Relaxed surfaces of Mn2GaCu3 (R-3m)

Miller indices refer to the conventional cell with roughly a = 4.9 Å, c = 12.0 Å. A slab's termination, or an adsorbate's site, needn't be the most stable one. Unless it was free, the lattice is the bulk crystal's, which may come from another functional.

A (11-20) slab (15 Cu, 5 Ga and 10 Mn atoms), relaxed in r2SCAN with the first 12 atoms held:
30
Lattice="4.8127 0 0 -0.0685 6.83 0 0 0 25.1853" pbc="T T F"
Ga 0 0 10.775
Cu 2.406 0 10.775
Mn 3.596 2.57 10.775
Mn 1.148 4.26 10.775
Cu 1.186 1.707 11.987
Cu 3.558 5.122 11.987
Mn 3.589 0.845 13.199
Cu -0.034 3.415 13.199
Ga 2.372 3.415 13.199
Mn 1.155 5.985 13.199
Cu 1.186 1.707 14.41
Cu 3.558 5.122 14.41
Cu 1.067 1.317 7.26
Cu 3.677 5.513 7.261
Ga 2.372 3.415 8.002
Cu -0.034 3.415 8.276
Mn 3.563 0.92 8.462
Mn 1.182 5.91 8.462
Cu 1.228 1.801 9.581
Cu 3.517 5.029 9.581
Ga 0 0 15.565
Cu 2.406 0 15.574
Mn 3.587 2.594 15.579
Mn 1.157 4.237 15.579
Cu 1.208 1.645 16.943
Cu 3.536 5.185 16.943
Mn 3.594 0.954 17.776
Mn 1.151 5.876 17.776
Cu -0.034 3.415 17.939
Ga 2.373 3.415 18.118

A (11-20) slab (30 Cu, 10 Ga and 20 Mn atoms, net moment 0.1 μB), relaxed in r2SCAN with the first 16 atoms held:
60
Lattice="6.8303 0 0 0.0966 9.6249 0 0 0 26.397" pbc="T T F"
Cu 5.135 1.203 11.987
Cu 1.744 3.609 11.987
Cu 5.183 6.016 11.987
Cu 1.792 8.422 11.987
Cu 3.415 0 13.199
Mn 0.857 1.215 13.199
Ga 3.439 2.406 13.199
Mn 6.021 3.597 13.199
Cu 3.463 4.812 13.199
Mn 0.905 6.028 13.199
Ga 3.488 7.219 13.199
Mn 6.07 8.409 13.199
Cu 5.135 1.203 14.41
Cu 1.744 3.609 14.41
Cu 5.183 6.016 14.41
Cu 1.792 8.422 14.41
Cu 5.538 6.055 7.29
Cu 1.437 8.381 7.289
Ga 3.488 7.218 8.097
Ga 3.44 2.406 8.193
Cu 3.385 0.012 8.335
Cu 3.494 4.8 8.332
Mn 0.933 1.146 8.528
Mn 5.945 3.665 8.528
Mn 0.972 6.046 8.499
Mn 6.005 8.392 8.501
Cu 5.158 1.227 9.436
Cu 1.722 3.585 9.438
Cu 5.119 6.052 9.607
Cu 1.856 8.385 9.606
Mn 2.609 1.21 10.79
Cu 0.024 2.406 10.767
Mn 4.27 3.602 10.788
Ga 0.078 4.821 10.801
Mn 2.649 6.001 10.762
Cu 0.073 7.218 10.819
Mn 4.328 8.435 10.763
Ga 6.897 9.616 10.803
Ga 0 0.001 15.584
Mn 2.59 1.213 15.63
Cu 0.037 2.4 15.594
Mn 4.262 3.62 15.614
Ga 0.048 4.812 15.625
Mn 2.663 6.006 15.613
Cu 6.889 7.226 15.59
Mn 4.337 8.412 15.628
Cu 5.047 1.227 16.787
Cu 1.877 8.399 16.786
Cu 1.696 3.573 16.968
Cu 5.232 6.054 16.967
Mn 0.899 1.175 17.895
Mn 5.92 3.519 17.862
Mn 1.005 6.106 17.86
Mn 6.027 8.454 17.892
Cu 3.464 4.813 17.963
Cu 3.414 0.001 18.103
Ga 3.385 2.418 18.299
Ga 3.541 7.21 18.294
Cu 5.444 1.103 19.104
Cu 1.482 8.526 19.103

A (0001) slab (9 Cu, 3 Ga and 6 Mn atoms, net moment 0.5 μB), relaxed in r2SCAN with the first 6 atoms held:
18
Lattice="4.8468 0 0 -2.4234 4.1975 0 0 0 24.5733" pbc="T T F"
Cu 1.212 0.7 11.056
Cu 3.635 0.7 11.056
Cu 2.423 2.798 11.056
Mn 0 2.798 12.509
Ga 0 0 13.013
Mn 2.423 1.399 13.518
Cu -1.189 2.112 7.196
Cu 1.189 2.112 7.196
Cu 0 4.171 7.196
Mn 0 0 8.556
Ga 2.423 1.399 9.108
Mn 0 2.798 9.614
Cu 0 1.417 14.975
Cu -1.196 3.489 14.975
Cu 1.196 3.489 14.975
Mn 2.423 1.399 16.391
Mn 0 0 17.189
Ga 0 2.798 17.157

A (01-12) slab (12 Cu, 4 Ga and 8 Mn atoms), relaxed in r2SCAN:
24
Lattice="4.8127 0 0 0 4.8468 0 0 0 27.94" pbc="T T F"
Cu 1.279 0.675 7.519
Mn 3.69 0.104 8.27
Ga 2.429 2.604 8.485
Cu 0.056 2.478 8.777
Mn 1.189 4.819 9.836
Cu 3.558 3.648 10.536
Cu 3.533 1.289 10.553
Mn 1.178 2.451 11.396
Cu 2.348 0.025 12.272
Ga 4.735 0.037 12.263
Mn 3.519 2.46 13.107
Cu 1.12 1.245 13.966
Cu 1.113 3.668 13.973
Mn 3.527 0.036 14.832
Cu 4.698 2.449 15.666
Ga 2.311 2.461 15.676
Mn 1.056 0.028 16.542
Cu 3.488 1.224 17.403
Cu 3.514 3.712 17.386
Mn 1.046 2.396 18.102
Cu 2.179 0.055 19.162
Ga 4.618 0.181 19.454
Mn 3.358 2.527 19.669
Cu 0.956 3.098 20.419

A (10-11) slab (9 Cu, 3 Ga and 6 Mn atoms), relaxed in r2SCAN with the first 6 atoms held:
18
Lattice="4.8127 0 0 -2.3721 4.1875 0 0 0 24.6507" pbc="T T F"
Mn 1.217 2.096 11.093
Cu 3.627 0.691 11.582
Mn -1.148 3.474 12.071
Cu 0.034 1.383 13.558
Ga 2.441 1.383 13.558
Cu 1.255 3.476 13.558
Mn 3.536 0.744 7.308
Cu -1.178 3.491 7.532
Mn 1.189 2.112 8.117
Cu -1.189 2.103 9.609
Ga -2.361 4.181 9.596
Cu 0.025 4.185 9.609
Mn -1.139 3.469 15.028
Cu 1.221 2.093 15.548
Mn 3.682 0.659 16.016
Cu 1.303 0.622 17.432
Cu 2.542 2.747 17.432
Ga 0.102 2.745 17.661

A (01-15) slab (30 Cu, 10 Ga and 20 Mn atoms), relaxed in r2SCAN:
60
Lattice="4.8468 0 0 0 16.034 0 0 0 24.5302" pbc="T T F"
Cu 2.423 2.939 7.371
Ga 2.423 5.203 7.907
Ga 0 12.868 8.036
Cu 1.253 0.983 8.107
Cu 3.594 0.983 8.107
Mn 2.423 14.463 8.109
Mn 0 6.614 8.162
Cu 1.163 9.185 8.265
Cu 3.683 9.185 8.265
Mn 0 3.662 8.469
Mn 2.423 11.623 8.617
Cu 2.423 7.275 9.129
Cu 0 15.169 9.054
Mn 2.423 2.888 9.97
Mn 0 10.91 10.042
Ga 0 1.36 10.12
Cu 1.232 5.401 10.191
Cu 3.615 5.401 10.191
Cu 1.191 13.39 10.228
Cu 3.656 13.39 10.228
Ga 2.423 9.404 10.29
Mn 2.423 15.916 10.436
Mn 0 7.979 10.504
Cu 0 3.563 11.212
Cu 2.423 11.585 11.314
Mn 2.423 7.217 12.034
Mn 0 15.224 11.966
Cu 1.209 1.709 12.189
Cu 3.637 1.709 12.189
Ga 0 5.737 12.266
Cu 1.209 9.765 12.344
Cu 3.637 9.765 12.344
Ga 2.423 13.754 12.266
Mn 2.423 4.258 12.499
Mn 0 12.284 12.567
Cu 2.423 15.924 13.219
Cu 0 7.912 13.32
Mn 0 3.495 14.029
Mn 2.423 11.593 14.097
Ga 2.423 2.071 14.243
Cu 1.232 6.073 14.342
Cu 3.615 6.073 14.342
Cu 1.191 14.119 14.304
Cu 3.656 14.119 14.304
Ga 0 10.115 14.413
Mn 0 0.565 14.491
Mn 2.423 8.586 14.563
Cu 2.423 4.2 15.404
Cu 0 12.339 15.479
Mn 2.423 15.886 15.916
Mn 0 7.813 16.064
Cu 1.163 2.29 16.268
Cu 3.683 2.29 16.268
Mn 0 4.86 16.371
Cu 1.253 10.492 16.426
Cu 3.594 10.492 16.426
Mn 2.423 13.046 16.424
Ga 0 14.641 16.497
Ga 2.423 6.271 16.626
Cu 2.423 8.536 17.162

A (11-23) slab (30 Cu, 10 Ga and 20 Mn atoms), relaxed in r2SCAN:
60
Lattice="4.8127 0 0 0.0685 16.0647 0 0 0 24.5833" pbc="T T F"
Cu 3.584 1.762 7.327
Ga 2.343 3.751 7.833
Cu 4.719 3.73 8.13
Mn 3.618 6.26 8.124
Ga 4.852 11.508 8.058
Mn 1.257 14.064 8.14
Cu 3.734 15.643 8.118
Cu 1.305 7.944 8.225
Cu 2.378 11.517 8.278
Mn 1.191 1.066 8.437
Mn 3.659 9.157 8.677
Cu 1.242 5.538 9.064
Cu 3.684 13.416 9.126
Mn 3.648 1.81 9.905
Cu 1.28 3.292 10.089
Mn 1.286 9.872 10.07
Cu 0.097 15.255 10.228
Ga 2.528 15.28 10.212
Ga 0.097 7.317 10.255
Cu 2.47 7.306 10.265
Cu 3.719 11.322 10.312
Mn 3.632 4.738 10.439
Mn 1.274 12.712 10.562
Cu 1.247 1.069 11.189
Cu 3.697 9.118 11.367
Mn 1.291 5.453 11.964
Mn 3.735 13.481 12.072
Ga 0.07 2.91 12.187
Cu 2.469 2.907 12.191
Cu 3.695 6.92 12.291
Cu 1.323 14.952 12.292
Cu 0.109 10.933 12.393
Ga 2.508 10.93 12.396
Mn 3.656 0.358 12.511
Mn 1.286 8.387 12.619
Cu 3.694 4.722 13.216
Cu 1.33 12.77 13.394
Mn 1.304 1.128 14.021
Mn 3.759 9.102 14.144
Cu 3.671 2.518 14.272
Cu 0.108 6.534 14.318
Ga 2.481 6.523 14.328
Ga 0.118 14.625 14.371
Cu 2.549 14.65 14.355
Mn 1.292 3.968 14.514
Cu 1.297 10.548 14.495
Mn 3.742 12.029 14.678
Cu 3.706 0.424 15.457
Cu 1.336 8.302 15.519
Mn 3.731 4.683 15.906
Mn 1.386 12.774 16.146
Cu 0.2 2.323 16.305
Cu 1.273 5.896 16.358
Mn 1.389 15.84 16.443
Ga 2.538 2.332 16.525
Mn 3.772 7.58 16.459
Cu 2.672 10.109 16.453
Cu 3.725 14.261 16.465
Ga 0.235 10.089 16.75
Cu 3.807 12.078 17.257

A (10-14) slab (15 Cu, 5 Ga and 10 Mn atoms, net moment 0.1 μB), relaxed in r2SCAN with the first 12 atoms held:
30
Lattice="4.8468 0 0 0 6.8303 0 0 0 25.1203" pbc="T T F"
Ga 2.423 3.391 10.762
Cu 0 6.806 10.762
Cu 1.212 1.696 11.965
Cu 3.635 1.696 11.965
Mn 0 4.248 11.977
Mn 2.423 5.973 11.952
Ga 0 0 13.168
Cu 2.423 3.415 13.168
Mn 2.423 0.857 14.383
Mn 0 2.582 14.359
Cu 1.212 5.135 14.371
Cu 3.635 5.135 14.371
Cu 1.225 1.677 7.362
Cu 3.622 1.677 7.362
Mn 0 4.065 7.44
Mn 2.423 5.956 7.43
Cu 2.423 3.492 8.234
Ga 0 6.663 8.152
Mn 2.423 0.79 9.64
Mn 0 2.52 9.633
Cu 1.207 5.094 9.632
Cu 3.64 5.094 9.632
Cu 0 0.096 15.541
Ga 2.423 3.349 15.568
Mn 0 4.265 16.693
Mn 2.423 6.074 16.651
Cu 1.209 1.727 16.919
Cu 3.638 1.727 16.919
Cu 2.423 3.759 17.888
Ga 0 6.617 17.935

A (02-21) slab (30 Cu, 10 Ga and 20 Mn atoms), relaxed in r2SCAN:
60
Lattice="4.8468 0 0 0 15.9101 0 0 0 24.6101" pbc="T T F"
Ga 0 15.88 7.156
Cu 1.183 1.805 8.105
Cu 3.664 1.805 8.105
Mn 0 4.397 8.131
Mn 2.423 12.282 8.129
Cu 0 13.775 8.127
Cu 2.423 6.143 8.245
Cu 1.263 9.521 8.297
Cu 3.583 9.521 8.297
Mn 2.423 15.175 8.457
Mn 0 7.234 8.659
Ga 2.423 3.689 8.969
Ga 0 11.494 8.961
Mn 0 15.894 9.977
Mn 2.423 7.944 10.092
Cu 2.423 1.46 10.151
Cu 1.196 13.318 10.225
Cu 3.651 13.318 10.225
Cu 1.227 5.406 10.258
Cu 3.62 5.406 10.258
Cu 0 9.449 10.337
Mn 0 2.872 10.439
Mn 2.423 10.8 10.503
Ga 2.423 15.155 11.245
Ga 0 7.219 11.361
Mn 2.423 3.612 11.973
Mn 0 11.572 12.042
Cu 1.214 1.071 12.223
Cu 3.632 1.071 12.223
Cu 0 5.045 12.305
Cu 2.423 13 12.305
Cu 1.214 9.018 12.387
Cu 3.632 9.018 12.387
Mn 2.423 6.478 12.638
Mn 0 14.428 12.568
Ga 0 2.871 13.25
Ga 2.423 10.845 13.365
Mn 2.423 15.2 14.107
Mn 0 7.218 14.171
Cu 0 0.641 14.273
Cu 1.227 4.683 14.352
Cu 3.62 4.683 14.352
Cu 1.195 12.681 14.385
Cu 3.651 12.681 14.385
Mn 2.423 2.146 14.518
Cu 2.423 8.629 14.459
Mn 0 10.106 14.633
Ga 2.423 6.4 15.642
Ga 0 14.505 15.65
Mn 0 2.856 15.952
Mn 2.423 10.825 16.153
Cu 1.263 0.569 16.313
Cu 3.583 0.569 16.313
Cu 2.423 3.947 16.366
Mn 0 5.693 16.479
Cu 1.183 8.285 16.505
Cu 3.664 8.285 16.505
Cu 0 12.224 16.484
Mn 2.423 13.718 16.481
Ga 0 10.119 17.454

A (21-31) slab (42 Cu, 14 Ga and 28 Mn atoms), relaxed in r2SCAN:
84
Lattice="9.6253 0 0 2.3035 10.5277 0 0 0 25.2855" pbc="T T F"
Cu 3.504 4.32 7.389
Ga 4.785 6.495 7.658
Mn 3.542 8.846 7.669
Mn 8.344 8.852 7.673
Ga 9.588 6.498 7.759
Cu 1.395 1.754 7.946
Cu 2.348 6.538 7.911
Cu 5.944 1.723 7.963
Cu 7.16 6.566 7.98
Mn 1.202 4.204 8.687
Mn 5.917 4.2 8.668
Cu 5.886 8.457 8.684
Cu 10.735 8.477 8.654
Mn 8.38 2.56 9.001
Mn 3.6 2.505 9.104
Ga 9.575 0.071 9.222
Ga 4.756 0.007 9.324
Cu 7.186 0.004 9.377
Cu 8.42 5.19 9.42
Cu 4.664 10.494 9.444
Cu 3.606 5.344 9.573
Mn 3.534 7.994 10.166
Mn 8.347 7.987 10.158
Cu 1.151 1.903 10.311
Cu 5.985 1.899 10.326
Mn 5.965 6.374 10.498
Mn 10.774 6.377 10.499
Cu 5.948 9.148 11.032
Cu 10.772 9.163 10.977
Ga 2.382 3.891 11.133
Cu 4.778 3.889 11.142
Ga 7.183 3.905 11.098
Cu 9.594 3.888 11.108
Mn 3.588 1.336 11.647
Mn 8.406 1.355 11.605
Cu 3.56 5.808 11.949
Cu 8.376 5.827 11.855
Mn 8.328 10.249 12
Mn 3.518 10.253 12.004
Cu 1.186 2.499 12.643
Cu 5.999 2.499 12.643
Cu 2.338 7.762 12.643
Cu 7.151 7.762 12.642
Ga 9.561 7.763 12.629
Ga 4.741 7.762 12.656
Mn 1.158 5.272 13.281
Mn 5.973 5.276 13.285
Cu 10.742 9.717 13.336
Cu 5.926 9.698 13.43
Mn 8.41 3.662 13.638
Mn 3.592 3.643 13.68
Cu 7.22 1.108 14.143
Cu 2.404 1.109 14.178
Ga 4.815 1.092 14.187
Ga 9.616 1.107 14.152
Cu 3.53 6.362 14.308
Cu 8.354 6.377 14.253
Mn 3.527 9.148 14.786
Mn 8.336 9.151 14.787
Cu 1.221 3.094 14.975
Cu 6.013 3.098 14.959
Mn 5.955 7.538 15.127
Mn 10.768 7.531 15.119
Cu 10.696 10.181 15.712
Cu 9.638 5.031 15.841
Cu 4.812 4.993 15.909
Cu 5.881 10.335 15.865
Ga 7.243 4.991 15.961
Ga 2.423 4.926 16.064
Mn 8.398 2.492 16.181
Mn 3.619 2.437 16.284
Mn 1.171 0.794 16.598
Mn 6.081 0.798 16.617
Cu 3.567 7.048 16.631
Cu 8.416 7.068 16.601
Cu 0.977 3.244 17.34
Cu 6.054 3.274 17.322
Cu 7.141 8.959 17.305
Cu 2.328 8.987 17.374
Ga 4.714 9.027 17.526
Mn 5.957 6.673 17.612
Mn 10.76 6.679 17.616
Ga 9.516 9.03 17.627
Cu 8.494 0.677 17.896

A (10-17) slab (42 Cu, 14 Ga and 28 Mn atoms), relaxed in r2SCAN:
84
Lattice="9.6936 0 0 -2.4234 10.5478 0 0 0 25.1872" pbc="T T F"
Cu 7.263 1.941 7.34
Mn 2.434 6.594 7.634
Mn 7.258 6.563 7.62
Ga 2.457 9.54 7.805
Ga 7.232 9.548 7.806
Cu 6.048 4.14 7.941
Cu 8.49 4.143 7.934
Cu 1.196 4.19 8.016
Cu 3.652 4.187 8.023
Mn -0.055 1.613 8.614
Mn 4.899 1.607 8.616
Cu -0.025 6.117 8.557
Cu 4.872 6.101 8.621
Mn 0.001 10.448 9.034
Mn 4.846 10.491 9.062
Ga 2.422 2.589 9.247
Cu -1.213 8.071 9.411
Cu 1.209 8.064 9.417
Cu 3.644 8.06 9.44
Cu 6.054 8.067 9.438
Ga 7.272 2.818 9.527
Mn 2.434 5.522 10.093
Mn 7.258 5.551 10.111
Cu 2.427 9.97 10.268
Cu 7.268 9.974 10.268
Mn 0.022 3.831 10.486
Mn 4.828 3.842 10.498
Cu 1.217 1.389 11.031
Cu 3.632 1.388 11.03
Ga -0.004 6.632 10.957
Ga 4.85 6.674 11.033
Cu 6.061 1.387 11.072
Cu 8.479 1.387 11.073
Mn 0 9.427 11.602
Mn 4.847 9.429 11.63
Cu 2.429 3.338 11.736
Cu 7.265 3.318 11.881
Mn 2.426 7.76 12.004
Mn 7.269 7.768 12.013
Ga 0 0 12.594
Ga 4.847 0 12.594
Cu -1.212 5.273 12.594
Cu 1.211 5.263 12.577
Cu 3.635 5.274 12.594
Cu 6.059 5.284 12.611
Mn 0.002 2.779 13.175
Mn 4.845 2.787 13.183
Cu 0.005 7.229 13.307
Cu 4.841 7.209 13.453
Mn 2.423 1.118 13.558
Mn 7.271 1.12 13.586
Cu -1.208 9.16 14.115
Cu 1.209 9.16 14.116
Ga 2.421 3.873 14.156
Ga 7.275 3.915 14.231
Cu 3.639 9.16 14.158
Cu 6.054 9.158 14.157
Mn 2.442 6.705 14.69
Mn 7.248 6.716 14.702
Cu 0.003 0.573 14.92
Cu 4.844 0.577 14.92
Mn 0.012 4.996 15.077
Mn 4.836 5.024 15.094
Cu 3.627 2.486 15.748
Ga -0.002 7.728 15.66
Cu 1.217 2.48 15.75
Cu 6.062 2.483 15.771
Cu 8.483 2.476 15.777
Ga 4.849 7.958 15.94
Mn 2.425 0.056 16.126
Mn 7.269 0.099 16.154
Cu 2.399 4.446 16.568
Cu 7.296 4.43 16.631
Mn 2.371 8.94 16.572
Mn 7.326 8.935 16.574
Cu 1.223 6.407 17.247
Cu 3.618 6.36 17.165
Cu 6.075 6.357 17.172
Cu -1.22 6.404 17.254
Ga 0.038 0.999 17.382
Ga 4.814 1.007 17.383
Mn 0.013 3.984 17.568
Mn 4.836 3.953 17.554
Cu 0.007 8.605 17.848

A (12-32) slab (42 Cu, 14 Ga and 28 Mn atoms), relaxed in r2SCAN:
84
Lattice="8.316 0 0 -2.8249 12.5085 0 0 0 25.0012" pbc="T T F"
Cu 2.273 1.223 7.314
Cu 6.282 0.989 7.366
Ga -2.732 12.39 7.513
Mn 0.023 2.669 7.739
Ga 2.71 6.303 7.811
Mn 2.754 8.984 7.843
Cu 5.279 3.01 7.922
Cu -0.028 9.092 8.043
Mn 2.725 3.55 8.403
Mn 5.577 9.714 8.473
Cu 0.721 5.359 8.619
Cu -0.787 11.528 8.59
Cu 3.613 11.474 8.619
Cu 4.729 5.33 8.667
Mn 4.147 0.977 9.116
Ga 6.874 4.423 9.22
Mn -1.44 7.189 9.201
Ga 1.356 10.74 9.258
Cu 4.189 7.518 9.365
Cu 1.306 1.161 9.473
Mn 6.883 1.562 9.842
Mn 1.328 7.779 9.866
Cu 0.623 3.451 10.2
Cu 4.851 3.492 10.233
Cu -0.695 9.725 10.233
Cu 3.393 9.701 10.265
Mn 2.734 5.337 10.616
Mn 5.5 11.589 10.599
Cu -0.074 5.624 10.928
Cu 2.704 11.9 10.921
Ga 2.729 2.51 10.963
Ga 5.48 8.736 11.03
Mn 5.49 5.92 11.337
Mn -0.053 12.187 11.31
Cu 4.822 1.57 11.728
Cu 3.399 7.79 11.726
Cu 0.67 1.591 11.76
Cu -0.733 7.823 11.77
Mn 6.909 3.456 12.094
Mn 1.35 9.697 12.096
Ga 6.907 0.64 12.487
Cu 4.118 3.748 12.501
Ga 1.33 6.856 12.514
Cu -1.452 10.002 12.501
Mn 1.328 4.041 12.907
Mn 4.063 10.307 12.906
Cu -0.749 5.906 13.242
Cu -2.171 12.182 13.232
Cu 3.416 5.926 13.273
Cu 2.014 12.214 13.276
Mn 2.747 1.577 13.665
Mn 5.466 7.818 13.692
Ga 5.508 4.986 14.038
Ga -0.068 11.269 13.971
Cu -0.004 1.873 14.074
Cu 2.709 8.105 14.08
Mn 5.503 2.16 14.385
Mn -0.087 8.416 14.403
Cu 2.019 10.304 14.737
Cu -0.702 4.045 14.801
Cu 3.386 4.005 14.769
Cu -2.208 10.28 14.769
Mn 4.085 12.225 15.136
Mn 1.354 5.934 15.159
Cu -1.384 6.335 15.529
Cu 1.224 12.486 15.637
Ga 4.057 9.265 15.743
Mn 1.361 0.308 15.801
Ga 1.364 3.073 15.782
Mn 4.09 6.519 15.886
Cu 3.508 2.166 16.335
Cu 7.516 2.138 16.383
Cu 1.801 8.53 16.383
Cu 6.2 8.476 16.411
Mn -0.164 10.291 16.528
Mn 5.513 3.946 16.598
Cu 5.441 10.912 16.959
Cu 2.959 4.485 17.08
Ga 5.528 1.193 17.189
Mn 2.659 11.021 17.158
Mn -0.103 4.827 17.263
Ga -0.17 7.615 17.488
Cu 1.955 6.507 17.636
Cu 5.964 6.274 17.688

A (20-25) slab (42 Cu, 14 Ga and 28 Mn atoms), relaxed in r2SCAN:
84
Lattice="9.6936 0 0 -2.4234 10.5008 0 0 0 25.236" pbc="T T F"
Ga 0.009 0.221 7.309
Mn 2.408 6.239 7.648
Mn 7.287 6.252 7.632
Cu 2.353 3.088 7.94
Cu 7.348 3.082 7.936
Cu -1.2 8.642 7.943
Cu 6.056 8.629 7.943
Cu 1.212 8.612 8.073
Cu 3.637 8.601 8.077
Ga 4.866 6.611 8.45
Ga -0.018 6.637 8.521
Mn 2.399 0.518 8.658
Mn 7.303 0.51 8.659
Mn 0.003 2.229 9.039
Mn 4.846 2.199 8.97
Cu 1.204 4.726 9.43
Cu 3.643 4.698 9.368
Cu 6.057 4.687 9.366
Cu 8.486 4.715 9.43
Cu 2.427 10.137 9.366
Cu 7.269 9.901 9.604
Mn 2.416 7.203 10.129
Mn 7.278 7.209 10.13
Ga 2.426 2.834 10.301
Ga 7.269 2.823 10.298
Mn -0.009 8.891 10.503
Mn 4.856 8.889 10.493
Cu 4.854 6.161 10.926
Cu -0.007 6.148 11.005
Cu 1.207 0.872 11.102
Cu 3.632 0.867 11.084
Cu 6.062 0.864 11.087
Cu 8.489 0.87 11.106
Mn 0 3.386 11.647
Mn 4.849 3.359 11.609
Ga 2.421 9.438 11.806
Mn 2.413 5.055 12.002
Mn 7.281 5.053 12.007
Ga 7.274 9.462 11.958
Cu 2.424 2.269 12.618
Cu 7.271 2.269 12.618
Cu -1.211 7.515 12.642
Cu 1.212 7.519 12.618
Cu 3.635 7.523 12.594
Cu 6.059 7.519 12.618
Mn 0.011 9.983 13.234
Mn 4.837 9.986 13.229
Ga 4.843 5.576 13.277
Ga 0.003 5.6 13.43
Mn -0.002 1.179 13.627
Mn 4.847 1.152 13.589
Cu 3.64 3.666 14.133
Cu 6.052 3.668 14.13
Cu 8.479 3.674 14.149
Cu 1.215 3.671 14.151
Cu 2.431 8.89 14.231
Cu 7.264 8.878 14.309
Mn 2.433 6.147 14.732
Mn 7.261 6.15 14.742
Ga 2.421 1.703 14.935
Ga 7.272 1.715 14.938
Mn 0.007 7.835 15.106
Mn 4.84 7.829 15.105
Cu 4.849 5.138 15.632
Cu 1.22 10.312 15.805
Cu 3.631 10.323 15.806
Cu -0.003 4.902 15.869
Cu -1.219 10.341 15.868
Cu 6.061 10.352 15.869
Mn 4.845 2.309 16.197
Mn 0.001 2.339 16.266
Mn 2.449 4.02 16.577
Mn 7.238 4.028 16.577
Ga 2.442 8.401 16.715
Ga 7.251 8.428 16.785
Cu -1.213 6.437 17.159
Cu 1.212 6.426 17.163
Cu 2.495 1.449 17.296
Cu 7.193 1.456 17.3
Cu 3.624 6.397 17.293
Cu 6.062 6.409 17.292
Mn 0.015 8.8 17.587
Mn 4.831 8.786 17.604
Ga 4.839 4.317 17.926
